Relaxed structures from a DFT study of an O vacancy near the interface of HfSiO4 on Si(001)

They can include metastable forms and reference structures, such as a clean host or a free molecule. Learned potentials proposed many of the starting structures, and made any amorphous part.

A periodic cell (H4Hf19O87Si123, charge +2), relaxed in HSE06:
233
Lattice="10.8885 0 0 0 10.8885 0 -1.2979 0.0441 32.6726" pbc="T T T"
O 3.573 6.831 0.031
O 1.183 3.941 0.106
O 9.22 1.476 0.189
Si 4.792 5.769 0.428
Si 0.26 5.24 0.508
Si 5.634 10.322 0.595
Si 8.098 2.567 0.676
Si 2.559 7.945 0.744
Si 7.405 8.696 0.682
Si 10.318 0.398 0.754
Si 2.26 2.882 0.768
Si 6.496 1.306 1.84
Si 9.333 4.22 1.782
Si 6.425 6.882 1.792
Si 3.825 4.161 1.915
Si 3.832 9.54 1.91
Si 9.177 9.601 1.925
Si 1.03 1.436 2.093
Si 1.113 6.756 2.091
Si 7.873 5.522 3.109
Si 5.175 2.726 3.193
Si 10.555 8.199 3.248
Si 2.452 0.012 3.269
Si 7.859 0.057 3.328
Si 10.577 2.876 3.33
Si 5.122 8.152 3.308
Si 2.505 5.444 3.408
Si 6.56 4.117 4.525
Si 3.798 1.404 4.602
Si 9.23 1.45 4.641
Si 9.183 6.842 4.582
Si 1.073 9.54 4.604
Si 6.495 9.548 4.641
Si 1.08 4.126 4.714
Si 3.821 6.837 4.724
Si 10.613 0.051 5.946
Si 5.139 0.038 5.974
Si 2.439 2.727 6.004
Si 7.872 2.792 5.975
Si 5.217 5.447 5.969
Si 10.568 5.511 5.975
Si 2.421 8.208 6.006
Si 7.861 8.189 5.983
Si 6.514 1.406 7.31
Si 3.822 4.107 7.315
Si 9.238 4.133 7.348
Si 1.049 6.848 7.334
Si 9.248 9.568 7.296
Si 1.076 1.372 7.358
Si 6.532 6.818 7.363
Si 3.787 9.573 7.356
Si 7.878 0.03 8.645
Si 2.438 5.474 8.646
Si 2.433 0.028 8.728
Si -0.289 2.754 8.694
Si 5.17 2.758 8.675
Si 7.892 5.473 8.73
Si -0.293 8.216 8.673
Si 5.153 8.192 8.699
Si 3.828 1.408 10.037
Si 9.213 1.378 10.026
Si 1.106 4.119 10.028
Si 3.768 6.824 10.039
Si 9.258 6.862 10.049
Si 6.544 9.56 10.037
Si 6.51 4.101 10.065
Si 1.063 9.534 10.06
Si 5.186 0.044 11.384
Si 7.847 2.705 11.411
Si 2.491 2.779 11.385
Si -0.249 5.499 11.368
Si 5.136 5.476 11.395
Si 2.42 8.172 11.424
Si 7.896 8.203 11.415
Si -0.32 10.899 11.371
Si 1.104 1.367 12.628
Si 9.25 4.116 12.642
Si 6.497 6.841 12.734
Si 3.828 9.562 12.708
Si 6.494 1.359 12.841
Si 3.829 4.123 12.812
Si 1.073 6.815 12.819
Si 9.241 9.564 12.801
Si -0.229 2.754 13.906
Si 2.434 0.023 14.009
Si 7.851 5.408 14
Si 5.182 8.256 14.107
Si 5.146 2.742 14.22
Si 2.472 5.478 14.182
Si -0.307 8.185 14.168
Si 7.858 10.869 14.204
Si 9.335 1.447 15.288
Si 1.056 4.034 15.386
Si 9.086 6.82 15.39
Si 1.167 9.552 15.449
Si 3.663 1.372 15.49
Si 6.593 4.09 15.523
Si 3.887 6.869 15.5
Si 6.522 9.499 15.662
Si -0.512 5.288 16.528
Si -0.104 0.217 16.624
Si 8.337 2.997 16.72
Si 5.635 5.88 16.683
Si 7.327 7.544 16.83
Si 2.801 8.487 16.822
Si 4.905 10.797 16.811
Si 2.023 2.459 16.857
O 9.359 4.194 17.224
O 0.913 1.298 17.43
O 0.314 6.172 17.622
O 3.878 9.633 17.569
H 9.991 10.387 17.654
O 5.357 0.856 18.085
O 8.105 2.113 18.068
H 5.254 5.54 18.079
O 2.4 3.006 18.342
O 2.272 8.046 18.327
O 7.648 7.534 18.449
Hf 0.618 7.148 19.228
O 3.169 0.644 19.624
Si 4.792 1.02 19.58
O 9.973 8.522 19.713
Hf 8.791 1.776 19.827
Hf 3.245 9.405 19.834
O -0.395 0.475 19.885
Hf 1.538 2.068 19.881
O 9.805 5.807 19.953
O -0.172 3.162 20.111
O 5.077 2.464 20.229
O 1.304 9.327 20.182
O 4.223 5.08 20.288
Hf 8.296 7.247 20.268
O 7.544 0.454 20.386
O 1.803 6.198 20.401
Si -0.222 9.833 20.441
O 5.24 10.521 20.384
O 4.006 7.738 20.564
O 8.358 3.558 20.659
Si 9.765 4.354 20.739
Si 3.324 6.277 20.925
Si 4.195 3.622 20.997
O 2.669 3.131 21.051
O 7.715 8.981 21.173
Si 6.641 10.284 21.371
O 7.115 6.177 21.576
O 1.429 0.951 21.9
O -0.55 9.849 22.019
O 3.178 9.805 22.046
O -0.749 4.715 22.271
O 9.332 7.312 22.299
O 5.788 9.086 22.366
O 4.832 3.942 22.479
O 3.345 6.368 22.523
Si 2.717 0.321 22.736
O 6.823 0.381 22.699
O 9.226 1.548 22.933
O 3.873 1.372 22.966
Hf 7.375 7.932 23.057
Hf 4.116 8.132 23.078
Hf -0.093 0.374 23.209
Hf 6.563 5.027 23.242
Si 9.763 6.011 23.179
Si 7.672 1.537 23.408
O 6.915 2.941 23.459
O 5.758 6.838 23.7
O 8.333 5.746 23.955
O 0.189 6.261 24.081
O 1.878 10.91 24.128
Hf 4.5 2.788 24.219
O 2.249 8.163 24.237
O 7.938 8.953 24.599
O 4.728 9.124 24.788
Si 1.373 6.947 24.931
O 7.735 1.061 25.013
O -0.432 10.315 24.953
O 2.869 3.337 25.145
O 5.629 4.364 25.257
O 5.144 1.412 25.501
O 2.485 5.914 25.491
Hf 1.452 9.61 25.752
Hf 8.669 10.092 25.944
O 0.702 7.838 26.11
Si 6.565 1.319 26.174
Si 2.546 4.477 26.239
Si 4.548 8.925 26.303
O 3.202 9.391 26.936
O 9.47 1.027 27.039
O 1.1 4.328 26.965
O 5.636 8.148 27.13
O 6.969 10.916 27.076
O 6.786 2.515 27.245
Hf 5.842 4.358 27.274
O 3.686 4.429 27.424
O 0.831 10.499 27.412
O 8.864 8.963 27.511
O 7.605 5.088 27.765
Si -0.112 0.759 27.932
O 0.933 1.98 28.314
Hf 8.04 0.999 28.722
O 5.03 6.166 28.691
Si 5.664 7.651 28.726
O 9.492 3.357 28.751
Hf 0.524 4.123 28.769
O 3.447 0.805 28.89
Si 8.629 4.748 28.972
Si 8.36 8.795 29.039
O -0.912 5.714 29.103
O 7.22 7.638 29.172
O -0.878 0.428 29.336
Si 2.196 1.647 29.397
O 5.33 3.754 29.453
O 4.705 8.65 29.513
O 7.685 10.159 29.558
Hf 3.638 4.951 29.705
O 1.631 5.689 29.652
O 2.34 3.234 29.762
O -1.159 8.499 29.918
O 1.583 8.801 29.949
Hf 3.259 9.918 29.919
O 7.159 2.024 30.051
O 7.717 4.582 30.311
O 1.55 0.587 30.457
Si 6.564 3.437 30.499
Hf 0.213 7.02 30.463
Hf 0.055 10.096 30.765
O 3.918 5.318 31.578
O 3.843 10.412 31.692
O -0.907 6.109 31.768
O 6.098 3.324 32.029
H 6.497 8.396 31.958
O 0.4 8.476 32.088
O -1.051 10.827 32.124
H 1.632 2.223 32.319

A periodic cell (H4Hf19O87Si123, charge +1, net moment 1 μB), relaxed in HSE06:
233
Lattice="10.8885 0 0 0 10.8885 0 -1.2979 0.0441 32.6726" pbc="T T T"
O 3.594 6.816 0.035
O 1.191 3.935 0.089
O 9.241 1.471 0.165
Si 4.819 5.762 0.41
Si 0.276 5.244 0.478
Si 5.638 10.296 0.454
Si 8.108 2.557 0.641
Si 7.422 8.68 0.627
Si 10.345 0.389 0.706
Si 2.269 2.877 0.748
Si 2.584 7.942 0.726
Si 6.493 1.275 1.769
Si 9.343 4.214 1.75
Si 6.445 6.883 1.772
Si 3.84 4.152 1.892
Si 3.865 9.546 1.857
Si 9.188 9.593 1.879
Si 1.039 1.428 2.07
Si 1.126 6.754 2.066
Si 7.885 5.513 3.085
Si 5.189 2.703 3.151
Si 10.56 8.193 3.216
Si 2.47 10.89 3.232
Si 7.86 0.047 3.278
Si 10.582 2.869 3.304
Si 5.135 8.158 3.275
Si 2.514 5.437 3.383
Si 6.562 4.104 4.493
Si 3.806 1.396 4.574
Si 9.225 1.441 4.605
Si 9.19 6.837 4.56
Si 1.08 9.535 4.569
Si 6.505 9.546 4.614
Si 1.085 4.12 4.691
Si 3.828 6.838 4.693
Si 10.612 0.044 5.914
Si 7.871 2.782 5.95
Si 5.218 5.439 5.939
Si 5.143 0.031 5.952
Si 2.443 2.719 5.98
Si 10.571 5.504 5.956
Si 2.421 8.203 5.98
Si 7.864 8.183 5.961
Si 1.071 1.365 7.333
Si 6.512 1.402 7.293
Si 3.82 4.103 7.294
Si 9.234 4.125 7.327
Si 1.048 6.846 7.316
Si 6.529 6.81 7.34
Si 3.784 9.567 7.334
Si 9.249 9.563 7.276
Si 7.875 0.023 8.63
Si 2.434 5.47 8.629
Si 2.424 0.02 8.709
Si -0.295 2.745 8.675
Si 5.163 2.752 8.661
Si 7.884 5.463 8.713
Si -0.299 8.21 8.661
Si 5.145 8.182 8.68
Si 3.814 1.403 10.023
Si 9.205 1.373 10.017
Si 1.095 4.115 10.008
Si 3.76 6.819 10.03
Si 9.246 6.855 10.035
Si 6.533 9.553 10.018
Si 6.5 4.095 10.057
Si 1.054 9.53 10.052
Si 5.173 0.036 11.368
Si 7.835 2.698 11.407
Si 2.475 2.779 11.371
Si -0.263 5.487 11.355
Si 5.125 5.47 11.392
Si 2.409 8.166 11.42
Si 7.875 8.192 11.404
Si -0.333 10.892 11.368
Si 1.086 1.376 12.62
Si 9.234 4.114 12.643
Si 6.479 6.835 12.741
Si 3.819 9.559 12.704
Si 6.473 1.349 12.834
Si 3.811 4.118 12.81
Si 1.054 6.802 12.81
Si 9.214 9.554 12.791
Si -0.255 2.749 13.915
Si 2.427 0.039 13.991
Si 7.837 5.403 14.011
Si 5.157 8.245 14.121
Si 5.127 2.736 14.218
Si 2.45 5.469 14.187
Si -0.339 8.166 14.151
Si 7.824 10.85 14.202
Si 9.295 1.433 15.284
Si 1.033 4.028 15.399
Si 9.065 6.813 15.415
Si 1.137 9.558 15.384
Si 3.648 1.374 15.501
Si 6.574 4.081 15.53
Si 3.848 6.868 15.519
Si 6.496 9.481 15.684
Si -0.139 0.187 16.591
Si -0.536 5.275 16.555
Si 8.308 2.97 16.742
Si 5.607 5.87 16.689
Si 2.723 8.511 16.797
Si 4.873 10.784 16.828
Si 1.985 2.438 16.87
Si 7.306 7.528 16.879
O 9.332 4.17 17.226
O 0.881 1.262 17.376
O 3.813 9.637 17.542
H 9.981 10.339 17.626
O 0.259 6.133 17.681
O 5.336 0.811 18.12
O 8.097 2.092 18.096
H 5.223 5.499 18.073
O 2.068 8.152 18.259
O 2.328 2.976 18.363
O 7.62 7.505 18.497
Hf 0.558 7.143 19.275
O 3.146 0.642 19.632
Si 4.771 1.005 19.617
O 9.896 8.526 19.765
Hf 3.178 9.4 19.83
O -0.401 0.468 19.884
Hf 8.778 1.764 19.871
Hf 1.514 2.071 19.956
O 9.762 5.817 20.044
O 4.102 7.717 20.11
O 5.06 2.454 20.25
O -0.184 3.175 20.21
O 4.273 5.043 20.234
O 1.889 6.241 20.327
O 1.25 9.269 20.258
O 7.538 0.444 20.441
Hf 8.22 7.256 20.357
Si -0.265 9.828 20.477
O 5.218 10.542 20.463
O 8.328 3.55 20.681
Si 3.455 6.356 20.739
Si 9.722 4.356 20.821
Si 4.191 3.628 21.01
O 2.659 3.15 21.08
O 7.584 8.975 21.258
Si 6.593 10.328 21.466
O 7.004 6.225 21.665
O 1.441 0.905 21.898
O 3.174 9.739 22.038
O -0.623 9.868 22.039
O 3.544 6.547 22.322
O -0.841 4.731 22.365
O 9.256 7.321 22.37
O 4.789 3.945 22.509
O 5.707 9.178 22.578
Si 2.729 0.27 22.727
O 6.823 0.461 22.748
O 3.893 1.325 22.942
O 9.274 1.558 22.964
Hf 7.31 7.966 23.166
Hf -0.072 0.321 23.279
Hf 6.443 5.069 23.347
Si 9.65 6.024 23.275
Hf 4.067 8.172 23.305
Si 7.719 1.601 23.441
O 6.957 3.01 23.465
O 5.696 6.933 23.894
O 8.211 5.799 24.034
O 2.025 8.068 24.043
O 1.924 10.879 24.132
Hf 4.495 2.727 24.225
O -0.01 6.261 24.283
O 7.87 9.037 24.661
Si 1.312 6.909 24.941
O -0.378 10.213 24.942
O 7.797 1.124 25.037
O 4.001 9.136 25.147
O 2.881 3.242 25.19
O 5.575 4.38 25.243
O 2.452 5.805 25.299
O 5.22 1.407 25.496
Hf 1.849 9.512 25.809
Hf 8.776 10.129 25.955
Si 6.633 1.358 26.206
Si 2.549 4.461 26.201
O 0.979 7.804 26.251
Si 4.694 9.375 26.619
O 1.107 4.355 26.948
O 9.59 1.086 26.997
O 7.136 0.128 27.141
O 5.634 8.142 27.125
O 6.8 2.599 27.225
O 0.978 10.582 27.247
Hf 5.853 4.417 27.277
O 3.679 4.488 27.4
O 3.278 9.454 27.447
O 8.955 8.98 27.506
O 7.65 5.101 27.744
Si 0.024 0.778 27.849
O 1.023 2.014 28.307
Hf 8.189 1.046 28.73
O 5.125 6.133 28.679
Si 5.729 7.645 28.688
O 9.518 3.34 28.764
Hf 0.565 4.127 28.76
O 3.548 0.894 28.92
Si 8.655 4.744 28.958
Si 8.424 8.819 29.025
O -0.879 5.7 29.095
O 7.291 7.66 29.148
O -0.736 0.39 29.251
Si 2.273 1.683 29.417
O 5.338 3.746 29.428
O 1.666 5.709 29.628
O 4.792 8.569 29.595
O 7.807 10.202 29.567
Hf 3.671 4.983 29.681
Hf 3.307 9.866 29.707
O 2.371 3.274 29.791
O -1.105 8.5 29.91
O 1.599 8.793 29.895
O 7.199 2.028 30.026
O 7.728 4.585 30.289
O 1.605 0.599 30.434
Hf 0.246 7.033 30.431
Si 6.58 3.429 30.463
Hf 0.137 10.107 30.734
O 3.952 5.325 31.565
O 3.856 10.36 31.57
O -0.88 6.117 31.749
H 6.55 8.329 31.93
O 6.114 3.317 31.997
O 0.449 8.478 32.066
O -1.01 10.842 32.081
H 1.639 2.21 32.304

A periodic cell (H4Hf19O87Si123), relaxed in HSE06:
233
Lattice="10.8885 0 0 0 10.8885 0 -1.2979 0.0441 32.6726" pbc="T T T"
O 9.25 1.429 0.136
O 1.193 3.932 0.087
O 3.596 6.818 0.078
Si 4.826 5.77 0.406
Si 0.247 5.222 0.458
Si 5.627 10.268 0.466
Si 8.107 2.501 0.62
Si 7.423 8.666 0.636
Si 10.353 0.354 0.701
Si 2.271 2.875 0.746
Si 2.547 7.925 0.709
Si 9.325 4.182 1.729
Si 6.491 1.247 1.774
Si 6.447 6.871 1.78
Si 3.848 4.147 1.881
Si 3.837 9.529 1.851
Si 9.186 9.579 1.889
Si 1.037 1.418 2.06
Si 1.102 6.733 2.052
Si 5.192 2.692 3.146
Si 7.885 5.493 3.08
Si 10.557 8.177 3.219
Si 2.466 10.884 3.231
Si 7.858 0.032 3.286
Si 10.574 2.854 3.293
Si 5.121 8.147 3.27
Si 2.509 5.428 3.367
Si 6.562 4.092 4.493
Si 3.808 1.388 4.57
Si 9.224 1.43 4.605
Si 9.189 6.82 4.558
Si 1.079 9.526 4.568
Si 6.496 9.532 4.612
Si 1.082 4.11 4.678
Si 3.82 6.826 4.688
Si 10.614 0.035 5.914
Si 5.216 5.431 5.935
Si 5.145 0.026 5.952
Si 2.443 2.713 5.973
Si 7.875 2.775 5.951
Si 10.576 5.494 5.952
Si 2.423 8.196 5.979
Si 7.861 8.17 5.957
Si 1.075 1.359 7.329
Si 6.515 1.395 7.294
Si 3.821 4.096 7.291
Si 9.239 4.119 7.327
Si 1.051 6.84 7.315
Si 6.529 6.802 7.339
Si 3.787 9.562 7.334
Si 9.249 9.554 7.272
Si 7.882 0.018 8.63
Si 2.442 5.468 8.629
Si 2.431 0.018 8.708
Si -0.286 2.742 8.674
Si 5.169 2.75 8.66
Si 7.891 5.46 8.711
Si -0.294 8.207 8.66
Si 5.151 8.18 8.679
Si 3.821 1.402 10.024
Si 9.214 1.373 10.014
Si 1.105 4.113 10.009
Si 3.77 6.818 10.03
Si 9.252 6.853 10.037
Si 6.541 9.55 10.02
Si 6.509 4.093 10.056
Si 1.061 9.53 10.05
Si 5.184 0.038 11.368
Si 7.848 2.7 11.407
Si 2.49 2.783 11.376
Si -0.253 5.487 11.354
Si 5.139 5.473 11.393
Si 2.42 8.167 11.419
Si 7.885 8.192 11.409
Si -0.32 10.898 11.367
Si 1.099 1.383 12.623
Si 9.246 4.117 12.647
Si 3.832 9.56 12.704
Si 6.484 1.354 12.832
Si 3.83 4.124 12.815
Si 1.068 6.802 12.807
Si 6.493 6.833 12.752
Si 9.228 9.562 12.788
Si -0.237 2.76 13.92
Si 2.445 0.045 13.988
Si 7.853 5.402 14.026
Si -0.322 8.172 14.141
Si 5.17 8.249 14.127
Si 5.154 2.749 14.225
Si 2.469 5.478 14.19
Si 7.84 10.863 14.198
Si 9.303 1.45 15.284
Si 1.054 4.042 15.404
Si 9.087 6.825 15.412
Si 1.154 9.559 15.372
Si 3.67 1.386 15.492
Si 3.858 6.88 15.532
Si 6.609 4.077 15.559
Si 6.518 9.492 15.678
Si -0.132 0.185 16.567
Si -0.497 5.311 16.566
Si 5.627 5.88 16.69
Si 8.359 2.973 16.794
Si 2.736 8.536 16.811
Si 4.894 10.794 16.818
Si 2.003 2.438 16.867
Si 7.328 7.54 16.879
O 9.363 4.211 17.218
O 0.901 1.258 17.313
O 3.84 9.652 17.508
H 9.993 10.33 17.598
O 0.302 6.187 17.67
O 5.35 0.814 18.111
O 8.212 2.085 18.124
H 5.242 5.516 18.076
O 2.069 8.217 18.268
O 2.342 2.965 18.357
O 7.647 7.521 18.49
Hf 0.59 7.175 19.302
O 3.156 0.655 19.63
Si 4.786 1.009 19.609
O -0.335 0.458 19.837
O 9.915 8.562 19.775
Hf 3.195 9.429 19.903
Hf 8.835 1.745 19.981
Hf 1.529 2.115 20.001
O 9.827 5.89 20.033
O 4.155 7.747 20.057
O 5.089 2.463 20.219
O -0.11 3.265 20.184
O 7.506 0.406 20.317
O 4.346 5.071 20.271
O 1.958 6.27 20.314
O 1.266 9.232 20.325
Hf 8.249 7.286 20.361
O 8.346 3.659 20.512
Si -0.235 9.851 20.503
O 5.201 10.549 20.479
Si 3.523 6.4 20.733
Si 9.741 4.404 20.767
Si 4.255 3.637 21.011
O 2.714 3.195 21.089
O 7.585 8.982 21.259
Si 6.623 10.364 21.441
O 7.06 6.228 21.68
O 1.376 0.951 21.889
O 9.325 1.656 22.138
O 3.161 9.769 22.066
O -0.621 9.906 22.064
O -0.867 4.765 22.333
O 3.617 6.644 22.306
O 9.29 7.368 22.358
O 4.92 3.883 22.501
O 5.739 9.241 22.61
Si 2.656 0.307 22.716
O 6.917 0.55 22.667
O 3.819 1.369 22.888
Si 8.013 1.647 23.151
Hf 7.34 7.99 23.182
Hf -0.194 0.385 23.326
Si 9.681 6.066 23.252
O 7.318 3.079 23.407
Hf 6.565 5.03 23.351
Hf 4.145 8.22 23.372
O 5.739 6.952 23.911
O 1.844 0.048 24.113
O 8.264 5.886 24.063
O 2.118 8.03 24.087
Hf 4.58 2.659 24.192
O 0.037 6.282 24.24
O 8.892 0.963 24.375
O 7.859 9.091 24.667
Si 1.368 6.859 24.938
O 5.59 1.214 25.003
O -0.234 10.018 24.959
O 5.62 4.328 25.181
O 2.43 5.663 25.224
O 3.993 9.332 25.181
O 2.991 3.107 25.285
Hf 1.782 9.498 25.761
Hf 8.851 10.271 25.812
Si 2.503 4.362 26.182
O 1.068 7.719 26.276
Si 5.745 0.878 26.565
Si 4.644 9.646 26.662
O 7.303 0.5 26.941
O 1.043 4.248 26.898
O 9.715 1.154 26.99
O 5.661 8.458 27.139
Hf 5.672 4.274 27.225
O 5.529 2.327 27.28
O 1.024 10.551 27.273
O 3.558 4.534 27.434
O 8.947 9.144 27.442
O 3.27 9.527 27.517
O 7.58 4.627 27.741
Si 0.102 0.765 27.86
O 1.093 1.988 28.355
O 5.1 6.194 28.512
Si 5.71 7.708 28.598
Hf 8.289 1.045 28.667
Hf 0.567 4.082 28.744
O 9.556 3.198 28.882
Si 8.405 8.859 28.925
O 3.582 0.894 29.045
Si 8.623 4.571 28.976
O -0.959 5.6 29.034
O 7.292 7.671 29.016
O -0.691 0.347 29.241
Si 2.306 1.697 29.511
O 5.25 3.855 29.516
O 7.767 10.23 29.496
Hf 3.648 5.08 29.649
O 1.588 5.713 29.602
O 4.779 8.522 29.623
Hf 3.297 9.829 29.709
O 7.116 2.081 29.777
O 2.369 3.307 29.837
O -1.146 8.495 29.844
O 1.577 8.772 29.894
O 7.715 4.546 30.328
Si 6.526 3.416 30.427
Hf 0.144 7.003 30.378
O 1.597 0.602 30.499
Hf 0.149 10.081 30.721
O 3.946 5.394 31.548
O 3.85 10.317 31.591
O -0.946 6.079 31.718
H 6.552 8.319 31.938
O 6.102 3.197 31.96
O 0.405 8.409 32.036
O -1.008 10.784 32.087
H 1.642 2.204 32.308
